Relaxed point defects in Se3Ca4Sb2Cl2 (R-3m)

Each is one defect in a periodic cell, named by the atoms that it adds and removes. Nearby atoms may have rearranged, and its site needn't be the most stable one. Unless it was free, the lattice is the bulk crystal's, which may come from another functional.

Ca in place of one Se atom (Ca29Cl14Sb14Se20, charge +3, atomic moments summing to 0.2 μB), loosely relaxed in r2SCAN+rVV10:
77
Lattice="-8.2876 -7.1773 0 2.0719 -10.766 0 -4.1438 -2.3924 21.0449" pbc="T T T"
Se -4.132 -14.292 0.009
Se -6.22 -10.721 0.037
Se -4.138 -7.103 0.011
Se -2.094 -3.539 0.026
Se -6.229 -17.907 0.072
Se -2.059 -10.694 0.057
Se 0.043 -7.132 0.053
Ca -6.203 -15.497 1.814
Ca -4.144 -11.91 1.797
Ca -0.005 -11.914 1.816
Ca -6.209 -8.329 1.798
Ca -2.061 -8.314 1.804
Ca -4.145 -4.728 1.795
Ca 0.013 -4.731 1.802
Se -6.204 -13.106 3.498
Se -2.075 -13.111 3.496
Se -8.283 -9.52 3.494
Se -4.142 -9.515 3.484
Se 0.005 -9.52 3.495
Se -6.208 -5.931 3.491
Se -2.064 -5.923 3.484
Ca -4.135 -14.307 5.23
Ca -6.215 -10.714 5.216
Ca -2.081 -10.714 5.207
Ca -8.284 -7.133 5.214
Ca -4.135 -7.119 5.207
Ca 0.011 -7.131 5.211
Ca -2.063 -3.537 5.214
Cl -6.209 -15.521 6.593
Cl -8.286 -11.926 6.595
Cl -4.155 -11.905 6.597
Cl -0.016 -11.904 6.589
Cl -6.2 -8.32 6.593
Cl -2.068 -8.32 6.568
Cl -4.116 -4.733 6.593
Sb -8.321 -9.517 9.342
Sb -8.402 -16.635 9.525
Sb -6.254 -13.25 9.527
Sb -2.206 -13.053 9.53
Sb -4.065 -9.459 9.531
Sb -6.104 -5.865 9.51
Sb -2.088 -6.053 9.608
Sb -6.194 -10.734 10.915
Sb -8.282 -7.026 10.926
Sb -2.15 -3.516 10.96
Sb -4.176 -14.285 11.229
Sb -2.081 -10.695 11.222
Sb -8.275 -14.301 11.269
Sb -4.189 -7.127 11.26
Ca -8.278 -9.476 12.849
Cl -4.144 -11.887 14.519
Cl -2.102 -8.267 14.502
Cl -4.109 -4.677 14.483
Cl -8.293 -11.677 14.573
Cl -10.144 -8.358 14.616
Cl -6.413 -8.37 14.621
Ca -8.3 -16.581 15.832
Ca -6.192 -5.825 15.833
Ca -10.403 -13.084 15.939
Ca -6.186 -13.094 15.918
Ca -2.083 -13.094 15.924
Ca -4.112 -9.528 15.929
Ca -8.281 -9.533 16.337
Se -8.277 -14.282 17.592
Se -4.154 -14.311 17.618
Se -1.986 -10.698 17.592
Se -4.221 -7.113 17.592
Se -10.406 -10.709 17.706
Se -6.154 -10.718 17.704
Cl -8.282 -7.091 17.701
Ca -10.356 -15.484 19.379
Ca -6.216 -15.416 19.447
Ca -8.286 -11.926 19.446
Ca -4.103 -11.916 19.42
Ca -4.168 -4.75 19.424
Ca -10.437 -8.339 19.492
Ca -6.127 -8.343 19.491

Ca in place of one Se atom (Ca29Cl14Sb14Se20, charge +1, atomic moments summing to 0.4 μB), relaxed in r2SCAN+rVV10:
77
Lattice="-8.2876 -7.1773 0 2.0719 -10.766 0 -4.1438 -2.3924 21.0449" pbc="T T T"
Se -6.209 -17.918 0.092
Se -4.143 -14.319 0.067
Se -2.063 -10.762 0.068
Se -6.219 -10.748 0.075
Se -4.14 -7.145 0.077
Se 0.014 -7.148 0.075
Se -2.081 -3.559 0.08
Ca -6.212 -15.521 1.815
Ca -4.139 -11.938 1.808
Ca -0.003 -11.937 1.815
Ca -2.065 -8.353 1.804
Ca -6.215 -8.348 1.811
Ca -4.144 -4.757 1.816
Ca 0.008 -4.762 1.815
Se -6.205 -13.135 3.516
Se -2.073 -13.139 3.517
Se 0.004 -9.552 3.502
Se -8.289 -9.545 3.512
Se -4.151 -9.544 3.494
Se -6.214 -5.95 3.512
Se -2.062 -5.95 3.501
Ca -6.226 -10.738 5.235
Ca -2.094 -10.742 5.22
Ca -8.285 -7.158 5.238
Ca 0.016 -7.168 5.232
Ca -4.134 -7.139 5.222
Ca -2.063 -3.56 5.245
Ca -4.135 -14.332 5.262
Cl -2.072 -8.354 6.515
Cl -6.204 -15.555 6.596
Cl -8.289 -11.969 6.594
Cl -4.178 -11.923 6.596
Cl -0.028 -11.912 6.588
Cl -6.191 -8.34 6.579
Cl -4.11 -4.758 6.606
Sb -8.317 -9.541 9.341
Sb -2.231 -13.01 9.579
Sb -8.449 -16.548 9.718
Sb -6.264 -13.337 9.696
Sb -3.975 -9.408 9.655
Sb -6.042 -5.921 9.668
Sb -2.026 -6.284 9.776
Sb -6.22 -10.725 10.931
Sb -2.155 -3.523 10.919
Sb -8.249 -7.154 10.971
Sb -4.116 -14.303 11.314
Sb -2.079 -10.754 11.346
Sb -4.183 -7.179 11.444
Sb -8.227 -14.32 11.519
Ca -8.315 -9.547 12.894
Cl -6.198 -15.525 14.6
Cl -4.157 -11.918 14.582
Cl -2.059 -8.337 14.619
Cl -4.144 -4.749 14.59
Cl -8.296 -11.662 14.704
Cl -10.182 -8.397 14.67
Cl -6.396 -8.418 14.665
Ca -8.254 -16.682 15.994
Ca -10.383 -13.11 15.977
Ca -6.2 -13.109 15.971
Ca -2.088 -13.14 15.96
Ca -4.124 -9.554 15.974
Ca -6.231 -5.929 15.988
Ca -8.284 -9.37 16.462
Se -8.285 -14.3 17.661
Se -4.145 -14.329 17.68
Se -2.036 -10.752 17.661
Se -10.41 -10.742 17.749
Se -4.172 -7.148 17.667
Se -6.162 -10.747 17.752
Ca -6.218 -15.563 19.393
Ca -10.36 -15.523 19.409
Ca -4.118 -11.947 19.45
Ca -8.28 -11.95 19.461
Ca -10.366 -8.328 19.463
Ca -6.203 -8.327 19.464
Ca -4.161 -4.763 19.451

Ca in place of one Cl atom (Ca29Cl13Sb14Se21, charge +1), relaxed in r2SCAN+rVV10:
77
Lattice="-8.2876 -7.1773 0 2.0719 -10.766 0 -4.1438 -2.3924 21.0449" pbc="T T T"
Ca -6.222 -15.557 1.666
Ca -4.147 -11.974 1.656
Ca 0.006 -11.963 1.663
Ca -6.209 -8.382 1.655
Ca -2.068 -8.389 1.664
Ca -4.143 -4.793 1.659
Ca 0.003 -4.787 1.656
Se -6.23 -13.156 3.396
Se -2.071 -13.158 3.385
Se -8.266 -9.566 3.389
Se -4.144 -9.602 3.391
Se -0.001 -9.578 3.415
Se -6.22 -5.992 3.388
Se -2.06 -5.994 3.383
Ca -4.156 -14.352 5.049
Ca -4.14 -7.211 5.031
Ca -2.047 -3.582 5.029
Ca -6.216 -10.775 5.136
Ca -2.072 -10.782 5.135
Ca -8.284 -7.18 5.129
Ca -0.001 -7.182 5.134
Cl -6.188 -15.548 6.509
Cl -8.318 -11.955 6.513
Cl -4.143 -11.998 6.519
Cl 0.002 -11.999 6.513
Cl -6.195 -8.363 6.507
Cl -2.094 -8.368 6.509
Ca -4.061 -4.835 8.121
Sb -8.284 -16.731 9.719
Sb -8.312 -9.614 9.741
Sb -4.19 -9.522 9.685
Sb -6.194 -13.163 9.77
Sb -2.057 -13.061 9.934
Sb -6.328 -6.001 9.929
Sb -1.947 -6.06 10.024
Sb -6.205 -10.723 11.344
Sb -4.16 -14.297 11.45
Sb -2.11 -10.555 11.371
Sb -8.421 -7.241 11.416
Sb -4.185 -7.21 11.433
Sb -8.102 -14.44 11.49
Sb -2.024 -3.542 11.469
Cl -8.282 -11.97 14.445
Cl -4.141 -11.96 14.447
Cl -6.198 -15.565 14.48
Cl -10.38 -8.368 14.461
Cl -6.226 -8.371 14.455
Cl -2.067 -8.36 14.467
Cl -4.143 -4.792 14.45
Ca -10.356 -13.155 15.845
Ca -6.211 -13.161 15.84
Ca -2.08 -13.165 15.841
Ca -8.294 -9.574 15.834
Ca -4.147 -9.571 15.833
Ca -8.288 -16.749 15.852
Ca -6.207 -5.991 15.852
Se -10.361 -10.768 17.549
Se -6.217 -10.77 17.546
Se -2.076 -10.771 17.55
Se -8.284 -14.357 17.553
Se -4.143 -14.36 17.554
Se -8.288 -7.187 17.555
Se -4.141 -7.184 17.553
Ca -10.358 -15.558 19.278
Ca -6.215 -15.557 19.28
Ca -8.286 -11.967 19.277
Ca -4.144 -11.968 19.278
Ca -10.361 -8.379 19.279
Ca -6.215 -8.381 19.28
Ca -4.143 -4.79 19.279
Se -8.289 -16.756 20.994
Se -10.358 -13.165 20.99
Se -6.214 -13.166 20.995
Se -8.285 -9.579 20.994
Se -4.144 -9.578 20.995
Se -6.214 -5.986 20.994
Se -4.143 -2.398 20.995

Ca in place of one Cl atom (Ca29Cl13Sb14Se21, charge +3), loosely relaxed in r2SCAN+rVV10:
77
Lattice="-8.2876 -7.1773 0 2.0719 -10.766 0 -4.1438 -2.3924 21.0449" pbc="T T T"
Ca -6.257 -15.578 1.624
Ca -4.168 -12.006 1.574
Ca -0.006 -11.949 1.616
Ca -6.194 -8.382 1.57
Ca -2.061 -8.411 1.622
Ca -4.158 -4.802 1.614
Ca -0.027 -4.779 1.568
Se -6.337 -13.128 3.346
Se -4.148 -9.704 3.346
Se -8.197 -9.523 3.334
Se -2.089 -13.214 3.44
Se -0.015 -9.595 3.445
Se -6.203 -5.982 3.441
Se -2.124 -5.989 3.436
Ca -1.886 -3.497 4.839
Ca -4.358 -14.267 4.879
Ca -4.17 -7.424 4.879
Ca -6.232 -10.792 5.142
Ca -2.073 -10.811 5.139
Ca -8.293 -7.176 5.14
Ca -0.051 -7.201 5.135
Cl -6.168 -15.524 6.514
Cl -4.145 -12.081 6.518
Cl -0.024 -12.112 6.523
Cl -8.418 -11.944 6.518
Cl -6.17 -8.357 6.513
Cl -2.174 -8.347 6.515
Ca -3.947 -4.681 8.467
Sb -8.267 -16.706 9.796
Sb -6.134 -13.142 9.826
Sb -8.285 -9.617 9.807
Sb -4.137 -9.523 9.801
Sb -6.209 -5.979 9.999
Sb -2.035 -13.028 10.149
Sb -1.948 -6.044 10.152
Sb -6.183 -10.72 11.448
Sb -8.343 -7.207 11.437
Sb -8.075 -14.386 11.549
Sb -2.052 -10.528 11.53
Sb -4.159 -14.304 11.596
Sb -4.144 -7.217 11.601
Sb -1.964 -3.523 11.627
Cl -6.218 -15.562 14.41
Cl -8.281 -11.972 14.417
Cl -4.141 -11.956 14.402
Cl -6.232 -8.367 14.412
Cl -2.064 -8.358 14.411
Cl -10.359 -8.349 14.394
Cl -4.142 -4.783 14.404
Ca -8.29 -16.746 15.835
Ca -10.361 -13.155 15.828
Ca -6.214 -13.163 15.822
Ca -2.073 -13.157 15.814
Ca -8.294 -9.573 15.817
Ca -4.152 -9.567 15.815
Ca -6.217 -5.986 15.823
Se -8.292 -14.359 17.532
Se -4.147 -14.359 17.524
Se -10.365 -10.769 17.525
Se -6.219 -10.77 17.522
Se -2.082 -10.771 17.524
Se -8.293 -7.184 17.531
Se -4.148 -7.181 17.527
Ca -10.37 -15.565 19.24
Ca -6.228 -15.56 19.242
Ca -8.288 -11.969 19.237
Ca -4.154 -11.972 19.239
Ca -10.365 -8.386 19.24
Ca -6.219 -8.379 19.239
Ca -4.153 -4.789 19.239
Se -8.308 -16.781 20.988
Se -10.367 -13.17 20.959
Se -6.224 -13.178 20.985
Se -2.078 -13.165 20.983
Se -8.273 -9.579 20.984
Se -4.161 -9.586 20.984
Se -6.239 -5.978 20.986

Ca in place of one Cl atom (Ca29Cl13Sb14Se21, charge -1), loosely relaxed in r2SCAN+rVV10:
77
Lattice="-8.2876 -7.1773 0 2.0719 -10.766 0 -4.1438 -2.3924 21.0449" pbc="T T T"
Ca -6.215 -15.557 1.677
Ca -4.135 -11.967 1.688
Ca 0.004 -11.977 1.678
Ca -6.224 -8.393 1.682
Ca -2.077 -8.383 1.674
Ca -4.139 -4.791 1.677
Ca 0.018 -4.797 1.682
Se -6.194 -13.172 3.382
Se -2.068 -13.167 3.37
Se -8.312 -9.603 3.394
Se -4.152 -9.565 3.394
Se -0.017 -9.584 3.361
Se -6.224 -5.998 3.351
Se -2.066 -5.988 3.358
Ca -6.217 -10.777 5.134
Ca -2.086 -10.784 5.133
Ca -8.314 -7.196 5.092
Ca -0.014 -7.175 5.099
Ca -4.149 -7.115 5.123
Ca -4.081 -14.421 5.151
Ca -2.143 -3.644 5.169
Cl -6.262 -15.571 6.379
Cl -6.248 -8.353 6.438
Cl -2.082 -8.38 6.443
Cl -8.273 -11.98 6.475
Cl -4.154 -12.005 6.463
Cl -0.017 -11.966 6.467
Ca -4.153 -4.956 8.485
Sb -4.351 -9.569 9.359
Sb -8.409 -9.583 9.61
Sb -6.858 -5.627 9.681
Sb -8.421 -16.709 9.85
Sb -6.005 -13.353 9.799
Sb -1.761 -6.165 9.895
Sb -1.997 -13.039 10.071
Sb -6.28 -10.636 11.117
Sb -3.949 -7.45 11.229
Sb -8.436 -7.283 11.315
Sb -1.997 -3.679 11.348
Sb -2.464 -10.096 11.4
Sb -8.006 -14.395 11.492
Sb -4.021 -14.361 11.548
Cl -6.189 -15.578 14.534
Cl -8.242 -11.965 14.518
Cl -4.132 -11.961 14.508
Cl -10.372 -8.358 14.49
Cl -6.187 -8.354 14.51
Cl -4.094 -4.813 14.511
Cl -2.005 -8.34 14.581
Ca -2.058 -13.167 15.83
Ca -8.268 -9.56 15.813
Ca -4.118 -9.564 15.827
Ca -8.259 -16.758 15.879
Ca -6.189 -13.167 15.854
Ca -10.317 -13.145 15.878
Ca -6.18 -5.989 15.856
Se -8.255 -14.358 17.602
Se -4.119 -14.363 17.578
Se -10.336 -10.756 17.575
Se -6.197 -10.764 17.572
Se -2.06 -10.777 17.582
Se -8.266 -7.191 17.587
Se -4.12 -7.182 17.591
Ca -10.344 -15.561 19.296
Ca -6.194 -15.56 19.299
Ca -8.267 -11.961 19.292
Ca -4.134 -11.968 19.289
Ca -10.35 -8.379 19.292
Ca -6.199 -8.384 19.291
Ca -4.123 -4.79 19.293
Se -8.276 -16.754 21.001
Se -10.344 -13.166 20.997
Se -6.205 -13.166 20.999
Se -8.284 -9.576 21.001
Se -4.136 -9.58 20.997
Se -6.2 -5.992 21
Se -4.138 -2.402 20.995

Ca in place of one Cl atom (Ca29Cl13Sb14Se21, charge +2, atomic moments summing to 0.2 μB), relaxed in r2SCAN+rVV10:
77
Lattice="-8.2876 -7.1773 0 2.0719 -10.766 0 -4.1438 -2.3924 21.0449" pbc="T T T"
Ca -6.239 -15.566 1.64
Ca -4.161 -11.985 1.615
Ca -0.004 -11.964 1.635
Ca -6.211 -8.385 1.614
Ca -2.074 -8.399 1.637
Ca -4.154 -4.799 1.626
Ca -0.014 -4.787 1.613
Se -2.085 -13.177 3.39
Se -6.27 -13.148 3.371
Se -8.249 -9.557 3.363
Se -4.155 -9.635 3.37
Se -0.012 -9.587 3.415
Se -6.221 -5.992 3.397
Se -2.086 -5.996 3.389
Ca -1.998 -3.555 4.942
Ca -4.235 -14.323 4.972
Ca -4.156 -7.286 4.966
Ca -6.229 -10.782 5.134
Ca -2.08 -10.788 5.127
Ca -8.297 -7.188 5.124
Ca -0.017 -7.194 5.124
Cl -6.173 -15.547 6.514
Cl -0.022 -12.051 6.516
Cl -8.373 -11.956 6.517
Cl -4.144 -12.037 6.518
Cl -6.185 -8.354 6.513
Cl -2.132 -8.349 6.513
Ca -4.012 -4.76 8.219
Sb -8.26 -16.713 9.779
Sb -6.144 -13.148 9.829
Sb -8.285 -9.607 9.797
Sb -4.146 -9.521 9.795
Sb -6.231 -5.989 10.016
Sb -2.035 -13.065 10.066
Sb -1.96 -6.036 10.105
Sb -6.188 -10.721 11.428
Sb -8.357 -7.213 11.445
Sb -8.1 -14.386 11.525
Sb -2.054 -10.569 11.472
Sb -4.149 -14.292 11.566
Sb -4.141 -7.218 11.569
Sb -1.976 -3.525 11.573
Cl -6.216 -15.562 14.435
Cl -8.284 -11.973 14.428
Cl -4.142 -11.955 14.42
Cl -10.369 -8.359 14.425
Cl -6.231 -8.368 14.43
Cl -2.065 -8.363 14.434
Cl -4.144 -4.788 14.426
Ca -8.292 -16.749 15.842
Ca -10.36 -13.157 15.835
Ca -6.213 -13.161 15.828
Ca -2.079 -13.161 15.825
Ca -8.295 -9.575 15.824
Ca -4.152 -9.57 15.823
Ca -6.216 -5.988 15.835
Se -8.29 -14.359 17.53
Se -4.148 -14.361 17.527
Se -10.366 -10.768 17.525
Se -6.221 -10.771 17.524
Se -2.082 -10.773 17.526
Se -8.294 -7.187 17.531
Se -4.148 -7.185 17.529
Ca -10.367 -15.563 19.253
Ca -6.223 -15.56 19.256
Ca -8.292 -11.97 19.251
Ca -4.152 -11.971 19.253
Ca -10.368 -8.383 19.256
Ca -6.222 -8.384 19.256
Ca -4.151 -4.791 19.253
Se -8.301 -16.765 20.977
Se -10.367 -13.169 20.966
Se -6.223 -13.172 20.978
Se -2.08 -13.167 20.979
Se -8.289 -9.583 20.975
Se -4.155 -9.583 20.979
Se -6.227 -5.986 20.975

Sb in place of one Ca atom (Ca27Cl14Sb15Se21, charge -1), relaxed in r2SCAN+rVV10:
77
Lattice="-8.2876 -7.1773 0 2.0719 -10.766 0 -4.1438 -2.3924 21.0449" pbc="T T T"
Ca -4.143 -11.977 1.679
Ca -2.066 -8.39 1.691
Ca -4.151 -4.808 1.695
Ca -0.002 -4.788 1.699
Ca -6.212 -15.613 1.758
Ca 0.04 -11.952 1.759
Ca -6.255 -8.368 1.759
Se -6.205 -13.171 3.363
Se -2.082 -13.173 3.355
Se -8.292 -9.626 3.372
Se -4.144 -9.593 3.357
Se -0.036 -9.553 3.361
Se -6.173 -5.984 3.374
Se -2.072 -5.998 3.386
Ca -4.148 -14.419 5.071
Ca -6.248 -10.751 5.075
Ca -2.029 -10.764 5.063
Ca -4.173 -7.209 5.081
Ca 0.019 -7.214 5.065
Ca -2.064 -3.572 5.068
Cl -4.134 -11.985 6.393
Cl -8.316 -11.951 6.484
Cl -2.017 -8.385 6.477
Cl -4.158 -4.841 6.48
Cl -6.223 -15.188 6.637
Cl -0.308 -12.152 6.575
Cl -5.835 -8.617 6.648
Sb -8.275 -7.109 8.1
Sb -6.214 -13.012 9.331
Sb -2.119 -13.212 9.352
Sb -4.008 -9.632 9.425
Sb -2.053 -6.012 9.45
Sb -8.308 -9.324 10.039
Sb -8.137 -16.871 10.064
Sb -6.295 -6.061 10.101
Sb -8.164 -14.117 11.074
Sb -5.955 -10.791 11.112
Sb -2.25 -3.636 11.086
Sb -4.191 -13.858 11.176
Sb -3.92 -7.372 11.155
Sb -2.532 -11.169 11.316
Sb -8.266 -7.14 11.881
Cl -4.169 -4.796 14.444
Cl -6.215 -15.492 14.504
Cl -8.29 -11.943 14.456
Cl -10.412 -8.411 14.502
Cl -6.16 -8.412 14.502
Cl -2.044 -8.397 14.467
Cl -4.164 -11.967 14.575
Ca -10.363 -13.164 15.833
Ca -8.283 -16.759 15.871
Ca -2.094 -13.193 15.894
Ca -6.242 -13.138 15.903
Ca -8.289 -9.578 15.868
Ca -4.11 -9.577 15.901
Ca -6.216 -5.987 15.866
Se -8.304 -14.362 17.567
Se -4.155 -14.373 17.584
Se -10.36 -10.787 17.563
Se -6.22 -10.76 17.586
Se -2.059 -10.781 17.585
Se -8.285 -7.188 17.56
Se -4.138 -7.175 17.563
Ca -10.362 -15.558 19.329
Ca -6.222 -15.565 19.326
Ca -8.29 -11.974 19.329
Ca -4.144 -11.973 19.332
Ca -10.355 -8.392 19.325
Ca -6.213 -8.378 19.332
Ca -4.143 -4.799 19.329
Se -8.297 -16.763 20.993
Se -10.356 -13.163 20.998
Se -6.212 -13.18 20.993
Se -8.293 -9.588 20.993
Se -4.135 -9.58 20.997
Se -6.22 -5.984 20.996
Se -4.141 -2.406 20.993

Sb in place of one Ca atom (Ca27Cl14Sb15Se21, charge -3), relaxed in r2SCAN+rVV10:
77
Lattice="-8.2876 -7.1773 0 2.0719 -10.766 0 -4.1438 -2.3924 21.0449" pbc="T T T"
Ca -0.078 -12.094 1.75
Ca -4.165 -11.977 1.723
Ca -6.198 -8.304 1.713
Ca -2.147 -8.205 1.71
Ca 0.018 -4.814 1.73
Ca -6.155 -15.572 1.752
Sb -2.93 -4.91 1.851
Se -8.223 -9.581 3.426
Se -6.215 -13.196 3.495
Se 0.012 -9.591 3.477
Se -4.182 -9.534 3.458
Se -6.291 -6.032 3.536
Se -2.201 -12.91 3.556
Se -1.897 -6.342 3.908
Ca -2.14 -3.647 4.875
Ca -4.09 -14.371 5.092
Ca -6.226 -10.792 5.142
Ca -2.08 -10.702 5.227
Ca -8.305 -7.243 5.151
Ca -4.217 -7.203 5.223
Ca 0.16 -7.288 5.394
Cl -0.003 -12.07 6.526
Cl -4.122 -4.759 6.534
Cl -4.196 -11.972 6.603
Cl -8.279 -11.921 6.582
Cl -6.249 -8.457 6.624
Cl -6.053 -15.658 6.679
Cl -2.08 -8.437 6.757
Sb -2.088 -13.17 9.64
Sb -8.274 -16.779 9.705
Sb -6.237 -13.177 9.657
Sb -8.305 -9.573 9.661
Sb -4.153 -9.579 9.699
Sb -6.198 -6.025 9.717
Sb -2.086 -6.01 9.687
Sb -8.288 -14.339 11.297
Sb -4.152 -14.328 11.275
Sb -6.247 -10.766 11.287
Sb -2.079 -10.78 11.297
Sb -8.276 -7.191 11.329
Sb -4.124 -7.177 11.342
Sb -2.093 -3.566 11.273
Cl -4.188 -11.9 14.448
Cl -6.244 -15.53 14.482
Cl -8.326 -11.917 14.47
Cl -10.379 -8.351 14.461
Cl -2.111 -8.368 14.469
Cl -6.242 -8.333 14.493
Cl -4.217 -4.769 14.459
Ca -10.419 -13.137 15.846
Ca -2.117 -13.126 15.843
Ca -8.321 -16.745 15.873
Ca -6.245 -13.114 15.861
Ca -8.302 -9.533 15.899
Ca -4.184 -9.54 15.906
Ca -6.258 -5.956 15.929
Se -8.346 -14.346 17.497
Se -4.181 -14.289 17.521
Se -10.39 -10.732 17.49
Se -2.113 -10.758 17.55
Se -6.236 -10.739 17.577
Se -8.334 -7.155 17.572
Se -4.178 -7.16 17.571
Ca -10.406 -15.542 19.339
Ca -6.317 -15.505 19.323
Ca -8.316 -12.03 19.282
Ca -4.078 -4.706 19.267
Ca -4.178 -11.963 19.358
Ca -10.391 -8.332 19.375
Ca -6.305 -8.335 19.543
Se -6.18 -5.725 20.693
Se -8.442 -9.757 20.817
Se -8.368 -16.695 20.977
Se -10.384 -13.155 21.011
Se -6.248 -13.122 21.042
Se -2.106 -13.147 21.04
Se -4.11 -9.612 21.026

Sb in place of one Ca atom (Ca27Cl14Sb15Se21, charge -2, atomic moments summing to 0.5 μB), loosely relaxed in r2SCAN+rVV10:
77
Lattice="-8.2876 -7.1773 0 2.0719 -10.766 0 -4.1438 -2.3924 21.0449" pbc="T T T"
Ca -6.135 -15.559 1.741
Ca -4.142 -11.991 1.731
Ca -0.074 -11.985 1.741
Ca -6.222 -8.333 1.721
Ca -2.107 -8.232 1.718
Sb -3.076 -5.073 1.699
Ca -0.062 -4.838 1.701
Se -8.307 -9.606 3.422
Se -6.237 -13.177 3.471
Se -2.125 -12.979 3.544
Se 0.007 -9.554 3.474
Se -4.172 -9.535 3.456
Se -6.275 -6.045 3.53
Se -1.933 -6.201 3.889
Ca -4.102 -14.365 5.079
Ca -6.232 -10.787 5.132
Ca -2.132 -3.594 5.081
Ca -2.09 -10.72 5.209
Ca -8.307 -7.221 5.152
Ca -4.217 -7.201 5.245
Ca 0.129 -7.259 5.367
Cl -6.081 -15.626 6.638
Cl -4.194 -11.975 6.567
Cl -0.004 -11.994 6.569
Cl -8.267 -11.917 6.595
Cl -6.269 -8.452 6.603
Cl -4.17 -4.758 6.572
Cl -2.082 -8.422 6.693
Sb -8.283 -16.77 9.698
Sb -6.229 -13.176 9.681
Sb -2.089 -13.177 9.669
Sb -8.304 -9.583 9.68
Sb -4.156 -9.585 9.697
Sb -6.208 -6.014 9.713
Sb -2.089 -6.002 9.698
Sb -8.293 -14.34 11.288
Sb -4.153 -14.339 11.286
Sb -6.232 -10.76 11.296
Sb -2.079 -10.767 11.294
Sb -8.286 -7.176 11.312
Sb -4.139 -7.174 11.32
Sb -2.091 -3.573 11.287
Cl -6.234 -15.536 14.488
Cl -8.314 -11.929 14.474
Cl -4.178 -11.919 14.459
Cl -10.371 -8.356 14.471
Cl -2.101 -8.37 14.475
Cl -6.236 -8.346 14.49
Cl -4.196 -4.778 14.467
Ca -10.401 -13.144 15.847
Ca -2.105 -13.137 15.841
Ca -8.309 -16.746 15.868
Ca -6.238 -13.126 15.861
Ca -8.295 -9.542 15.888
Ca -4.175 -9.547 15.892
Ca -6.246 -5.966 15.908
Se -8.331 -14.35 17.517
Se -4.169 -14.311 17.537
Se -10.379 -10.738 17.507
Se -2.103 -10.762 17.553
Se -6.232 -10.745 17.583
Se -8.314 -7.161 17.583
Se -4.172 -7.167 17.58
Ca -10.387 -15.545 19.331
Ca -6.294 -15.508 19.32
Ca -8.32 -12.023 19.284
Ca -4.169 -11.966 19.338
Ca -4.074 -4.718 19.27
Ca -10.39 -8.33 19.358
Ca -6.265 -8.358 19.482
Se -8.439 -9.736 20.846
Se -6.168 -5.738 20.768
Se -8.345 -16.692 20.979
Se -10.387 -13.168 21.04
Se -6.249 -13.11 21.04
Se -2.103 -13.146 21.041
Se -4.097 -9.618 21.022

Sb in place of one Cl atom (Ca28Cl13Sb15Se21, charge -2), loosely relaxed in r2SCAN+rVV10:
77
Lattice="-8.2876 -7.1773 0 2.0719 -10.766 0 -4.1438 -2.3924 21.0449" pbc="T T T"
Se -6.215 -17.94 0.011
Se -4.138 -14.352 0.013
Se -6.214 -10.763 0.018
Se -2.07 -10.76 0.01
Se -4.147 -7.171 0.013
Se 0.002 -7.176 0.011
Se -2.074 -3.592 0.014
Ca -6.202 -15.55 1.766
Ca -4.137 -11.967 1.768
Ca -0.005 -11.969 1.763
Ca -6.211 -8.362 1.771
Ca -2.076 -8.361 1.764
Ca -4.145 -4.783 1.787
Ca -0.006 -4.784 1.768
Se -6.217 -13.166 3.425
Se -2.073 -13.16 3.439
Se -8.295 -9.559 3.424
Se -4.13 -9.566 3.424
Se 0.002 -9.569 3.423
Se -6.208 -5.976 3.447
Se -2.077 -5.976 3.44
Ca -6.217 -10.762 5.124
Ca -2.066 -10.802 5.187
Ca -8.25 -7.156 5.188
Ca -0.034 -7.157 5.183
Ca -4.136 -14.362 5.312
Ca -4.134 -7.164 5.318
Ca -2.089 -3.593 5.303
Cl -6.317 -15.547 6.506
Cl -8.204 -11.954 6.492
Cl -4.192 -11.884 6.496
Cl 0.057 -11.883 6.504
Cl -6.253 -8.456 6.506
Cl -2.019 -8.461 6.517
Sb -4.149 -4.782 7.184
Sb -2.066 -13.163 9.417
Sb -6.276 -6.007 9.497
Sb -2.058 -5.999 9.487
Sb -6.3 -13.164 9.672
Sb -4.099 -9.631 9.722
Sb -8.269 -16.792 9.848
Sb -8.258 -9.511 9.755
Sb -4.102 -14.334 11.069
Sb -4.156 -7.087 11.108
Sb -2.148 -3.591 11.12
Sb -6.21 -10.772 11.292
Sb -8.274 -14.345 11.375
Sb -2.081 -10.777 11.386
Sb -8.257 -7.155 11.432
Cl -8.298 -11.942 14.55
Cl -4.148 -4.78 14.546
Cl -6.195 -15.537 14.563
Cl -4.154 -11.971 14.554
Cl -10.362 -8.392 14.562
Cl -6.196 -8.373 14.557
Cl -2.084 -8.352 14.558
Ca -8.287 -16.744 15.849
Ca -6.226 -13.151 15.877
Ca -2.078 -13.161 15.877
Ca -10.364 -13.148 15.878
Ca -8.281 -9.56 15.879
Ca -4.137 -9.576 15.877
Ca -6.209 -5.979 15.879
Se -8.289 -14.355 17.625
Se -4.145 -14.353 17.632
Se -10.359 -10.76 17.633
Se -6.216 -10.763 17.631
Se -2.067 -10.761 17.624
Se -8.289 -7.171 17.625
Se -4.144 -7.178 17.633
Ca -10.357 -15.548 19.358
Ca -6.214 -15.548 19.356
Ca -8.289 -11.961 19.358
Ca -4.141 -11.959 19.354
Ca -10.359 -8.366 19.354
Ca -6.219 -8.372 19.357
Ca -4.143 -4.784 19.36
